Relaxed surfaces of Mn3Co8Si5 (Pm-3m)

Miller indices refer to the conventional cell with roughly a = 5.6 Å. A slab's termination, or an adsorbate's site, needn't be the most stable one. Unless it was free, the lattice is the bulk crystal's, which may come from another functional.

A (110) slab (24 Co, 9 Mn and 15 Si atoms, net moment 54.1 μB), relaxed in r2SCAN with the first 24 atoms held:
48
Lattice="5.5709 0 0 0 7.8784 0 0 0 24.1706" pbc="T T F"
Mn 2.785 2.003 5.835
Mn 2.785 5.875 5.835
Co 1.351 0 5.956
Co 4.219 0 5.956
Si 0 1.926 5.958
Si 0 5.953 5.958
Co 1.253 3.939 6.053
Co 4.318 3.939 6.053
Si 2.785 3.939 7.841
Mn 0 0 7.919
Si 2.785 0 7.859
Co 1.376 2.002 7.914
Co 4.194 2.002 7.914
Si 0 3.939 7.944
Co 1.376 5.876 7.914
Co 4.194 5.876 7.914
Co 1.363 3.939 9.829
Co 4.208 3.939 9.829
Co 1.363 0 9.915
Co 4.208 0 9.915
Si 0 1.97 9.872
Mn 2.785 1.97 9.872
Si 0 5.909 9.872
Mn 2.785 5.909 9.872
Si 0 0 11.827
Si 2.785 0 11.848
Co 1.359 1.923 11.849
Co 4.212 1.923 11.849
Mn 0 3.939 11.817
Si 2.785 3.939 11.83
Co 1.359 5.956 11.849
Co 4.212 5.956 11.849
Co 1.343 0 13.786
Co 4.228 0 13.786
Mn 2.785 1.966 13.814
Co 1.356 3.939 13.798
Co 4.215 3.939 13.798
Mn 2.785 5.912 13.814
Si 0 1.983 13.85
Si 0 5.896 13.85
Si 2.785 0 15.699
Si 2.785 3.939 15.665
Co 1.408 2.063 15.789
Co 4.163 2.063 15.789
Si 0 3.939 15.807
Co 1.408 5.815 15.789
Co 4.163 5.815 15.789
Mn 0 0 15.897

A (110) slab with O added as an adsorbate (48 Co, 18 Mn, 1 O and 30 Si atoms, net moment 108.3 μB), relaxed in r2SCAN with the first 48 atoms held:
97
Lattice="5.5709 7.8784 0 -5.5709 7.8784 0 0 0 24.1706" pbc="T T F"
Mn 0 0 5.773
Mn 0 7.878 5.773
Co -1.408 2.062 5.88
Co 1.408 2.062 5.88
Si 0 3.939 5.856
Co -1.408 5.817 5.88
Co 1.408 5.817 5.88
Co -1.408 9.94 5.88
Co 1.408 9.94 5.88
Si 0 11.818 5.856
Co -1.408 13.695 5.88
Co 1.408 13.695 5.88
Si -2.785 3.939 5.995
Si 2.785 3.939 5.995
Si -2.785 7.878 5.969
Si 2.785 7.878 5.969
Si 0 1.983 7.82
Si 0 5.896 7.82
Si 0 9.861 7.82
Si 0 13.774 7.82
Co -1.358 3.939 7.863
Co 1.358 3.939 7.863
Mn -2.785 5.912 7.856
Mn 2.785 5.912 7.856
Co -4.227 7.878 7.885
Co -1.344 7.878 7.885
Co 1.344 7.878 7.885
Co 4.227 7.878 7.885
Mn -2.785 9.845 7.856
Mn 2.785 9.845 7.856
Co -1.358 11.818 7.863
Co 1.358 11.818 7.863
Si 0 0 9.829
Co -1.363 1.927 9.829
Co 1.363 1.927 9.829
Si -2.785 3.939 9.829
Mn 0 3.939 9.829
Si 2.785 3.939 9.829
Co -4.208 5.951 9.829
Co -1.363 5.951 9.829
Co 1.363 5.951 9.829
Co 4.208 5.951 9.829
Si -2.785 7.878 9.829
Si 0 7.878 9.829
Si 2.785 7.878 9.829
Co -1.363 9.805 9.829
Co 1.363 9.805 9.829
Mn 0 11.818 9.829
Co -4.204 7.88 11.747
Co -1.367 7.88 11.747
Co 1.367 7.876 11.747
Co 4.204 7.876 11.747
Si 0.001 1.967 11.808
Co -1.372 3.939 11.84
Co 1.358 3.939 11.841
Mn -2.785 5.916 11.782
Si 0.001 5.911 11.808
Mn 2.785 5.912 11.801
Mn -2.785 9.845 11.801
Si -0.001 9.845 11.808
Mn 2.785 9.841 11.782
Co -1.358 11.818 11.841
Co 1.372 11.818 11.84
Si -0.001 13.79 11.808
Mn 0 0 13.745
Co -1.39 1.987 13.744
Si -0.027 3.939 13.734
Si 2.785 3.939 13.734
Co -1.39 5.891 13.744
Mn 0 7.878 13.745
Co 1.39 9.865 13.744
Si 0.027 11.818 13.734
Co 1.39 13.77 13.744
Co 1.381 2.029 13.787
Si -2.785 3.939 13.794
Co 1.381 5.849 13.787
Si 2.785 7.847 13.82
Si -2.785 7.91 13.82
Co -1.381 9.908 13.787
Co -1.381 13.727 13.787
Co -1.312 3.939 15.593
Co 1.312 11.818 15.593
Si -0.049 1.91 15.699
Co 1.145 3.939 15.701
Si -0.049 5.968 15.699
Co 1.355 7.843 15.713
Co 4.216 7.843 15.713
Co -4.216 7.914 15.713
Co -1.355 7.914 15.713
Si 0.049 9.788 15.699
Co -1.145 11.818 15.701
Si 0.049 13.847 15.699
Mn -2.785 5.902 15.835
Mn 2.785 9.854 15.835
Mn 2.785 5.822 15.938
Mn -2.785 9.935 15.938
O 2.785 3.939 16.687

A (110) slab with O added as an adsorbate (48 Co, 18 Mn, 1 O and 30 Si atoms, net moment 107.9 μB), relaxed in r2SCAN with the first 48 atoms held:
97
Lattice="5.5709 7.8784 0 -5.5709 7.8784 0 0 0 24.1706" pbc="T T F"
Mn 0 0 5.773
Mn 0 7.878 5.773
Co -1.408 2.062 5.88
Co 1.408 2.062 5.88
Si 0 3.939 5.856
Co -1.408 5.817 5.88
Co 1.408 5.817 5.88
Co -1.408 9.94 5.88
Co 1.408 9.94 5.88
Si 0 11.818 5.856
Co -1.408 13.695 5.88
Co 1.408 13.695 5.88
Si -2.785 3.939 5.995
Si 2.785 3.939 5.995
Si -2.785 7.878 5.969
Si 2.785 7.878 5.969
Si 0 1.983 7.82
Si 0 5.896 7.82
Si 0 9.861 7.82
Si 0 13.774 7.82
Co -1.358 3.939 7.863
Co 1.358 3.939 7.863
Mn -2.785 5.912 7.856
Mn 2.785 5.912 7.856
Co -4.227 7.878 7.885
Co -1.344 7.878 7.885
Co 1.344 7.878 7.885
Co 4.227 7.878 7.885
Mn -2.785 9.845 7.856
Mn 2.785 9.845 7.856
Co -1.358 11.818 7.863
Co 1.358 11.818 7.863
Si 0 0 9.829
Co -1.363 1.927 9.829
Co 1.363 1.927 9.829
Si -2.785 3.939 9.829
Mn 0 3.939 9.829
Si 2.785 3.939 9.829
Co -4.208 5.951 9.829
Co -1.363 5.951 9.829
Co 1.363 5.951 9.829
Co 4.208 5.951 9.829
Si -2.785 7.878 9.829
Si 0 7.878 9.829
Si 2.785 7.878 9.829
Co -1.363 9.805 9.829
Co 1.363 9.805 9.829
Mn 0 11.818 9.829
Co -4.213 7.878 11.74
Co -1.358 7.878 11.74
Co 1.366 7.878 11.745
Co 4.205 7.878 11.745
Si 0.001 1.968 11.809
Mn -2.785 5.909 11.795
Si -0.001 5.909 11.809
Mn 2.785 5.908 11.786
Mn -2.785 9.846 11.795
Si -0.001 9.846 11.809
Mn 2.785 9.848 11.787
Si 0.001 13.788 11.809
Co -1.37 3.943 11.853
Co 1.37 3.934 11.852
Co -1.37 11.812 11.852
Co 1.37 11.822 11.853
Co -1.387 2.007 13.75
Si 0.001 3.938 13.726
Co 1.388 5.871 13.75
Si -2.785 7.877 13.708
Mn 0.01 7.878 13.749
Mn 5.561 7.878 13.749
Co 1.387 9.885 13.75
Si -0.001 11.817 13.726
Co -1.388 13.749 13.75
Co 1.391 1.979 13.774
Si -2.785 3.96 13.846
Co -1.39 5.897 13.774
Si 2.785 7.878 13.787
Co -1.391 9.857 13.774
Si -2.785 11.795 13.844
Co 1.39 13.776 13.774
Co 1.248 3.906 15.608
Co -1.246 3.969 15.609
Co -1.248 11.784 15.608
Co 1.246 11.847 15.609
Si -0.032 1.934 15.695
Si 0.035 5.942 15.693
Co -4.276 7.876 15.746
Co -1.295 7.876 15.746
Co 1.372 7.879 15.685
Co 4.199 7.879 15.685
Si 0.032 9.812 15.695
Si -0.035 13.821 15.693
Mn 2.785 5.854 15.844
Mn 2.785 9.901 15.844
Mn -2.785 5.887 15.973
Mn -2.785 9.867 15.972
O -2.785 7.878 16.84

A (110) slab (48 Co, 18 Mn and 30 Si atoms, net moment 107.9 μB), relaxed in r2SCAN with the first 48 atoms held:
96
Lattice="5.5709 7.8784 0 -5.5709 7.8784 0 0 0 24.1706" pbc="T T F"
Mn 0 0 5.773
Mn 0 7.878 5.773
Co -1.408 2.062 5.88
Co 1.408 2.062 5.88
Si 0 3.939 5.856
Co -1.408 5.817 5.88
Co 1.408 5.817 5.88
Co -1.408 9.94 5.88
Co 1.408 9.94 5.88
Si 0 11.818 5.856
Co -1.408 13.695 5.88
Co 1.408 13.695 5.88
Si -2.785 3.939 5.995
Si 2.785 3.939 5.995
Si -2.785 7.878 5.969
Si 2.785 7.878 5.969
Si 0 1.983 7.82
Si 0 5.896 7.82
Si 0 9.861 7.82
Si 0 13.774 7.82
Co -1.358 3.939 7.863
Co 1.358 3.939 7.863
Mn -2.785 5.912 7.856
Mn 2.785 5.912 7.856
Co -4.227 7.878 7.885
Co -1.344 7.878 7.885
Co 1.344 7.878 7.885
Co 4.227 7.878 7.885
Mn -2.785 9.845 7.856
Mn 2.785 9.845 7.856
Co -1.358 11.818 7.863
Co 1.358 11.818 7.863
Si 0 0 9.829
Co -1.363 1.927 9.829
Co 1.363 1.927 9.829
Si -2.785 3.939 9.829
Mn 0 3.939 9.829
Si 2.785 3.939 9.829
Co -4.208 5.951 9.829
Co -1.363 5.951 9.829
Co 1.363 5.951 9.829
Co 4.208 5.951 9.829
Si -2.785 7.878 9.829
Si 0 7.878 9.829
Si 2.785 7.878 9.829
Co -1.363 9.805 9.829
Co 1.363 9.805 9.829
Mn 0 11.818 9.829
Co -4.205 7.879 11.744
Co -1.366 7.879 11.744
Co 1.367 7.879 11.745
Co 4.204 7.879 11.745
Si 0 1.967 11.803
Co -1.371 3.939 11.845
Co 1.371 3.939 11.845
Mn -2.785 5.912 11.792
Si 0 5.912 11.803
Mn 2.785 5.912 11.792
Mn -2.785 9.845 11.792
Si 0 9.845 11.803
Mn 2.785 9.845 11.792
Co -1.371 11.818 11.845
Co 1.371 11.818 11.845
Si 0 13.79 11.803
Mn 0 0 13.743
Si 0 3.94 13.721
Mn 0 7.879 13.743
Si 0 11.818 13.721
Co -1.379 2.001 13.754
Co 1.379 2.001 13.754
Si -2.785 3.939 13.829
Si 2.785 3.939 13.829
Co -1.379 5.879 13.754
Co 1.379 5.878 13.754
Si -2.785 7.879 13.808
Si 2.785 7.879 13.807
Co -1.379 9.879 13.754
Co 1.379 9.879 13.754
Co -1.379 13.757 13.754
Co 1.379 13.757 13.754
Co -1.251 3.941 15.61
Co 1.251 3.938 15.61
Co -1.251 11.817 15.61
Co 1.251 11.819 15.61
Si -0.001 1.927 15.708
Si 0.001 5.953 15.708
Co -4.222 7.879 15.706
Co -1.349 7.879 15.706
Co 1.35 7.879 15.705
Co 4.221 7.879 15.705
Si 0.001 9.805 15.708
Si -0.001 13.831 15.708
Mn -2.785 5.876 15.835
Mn 2.785 5.876 15.835
Mn -2.785 9.882 15.835
Mn 2.785 9.883 15.835
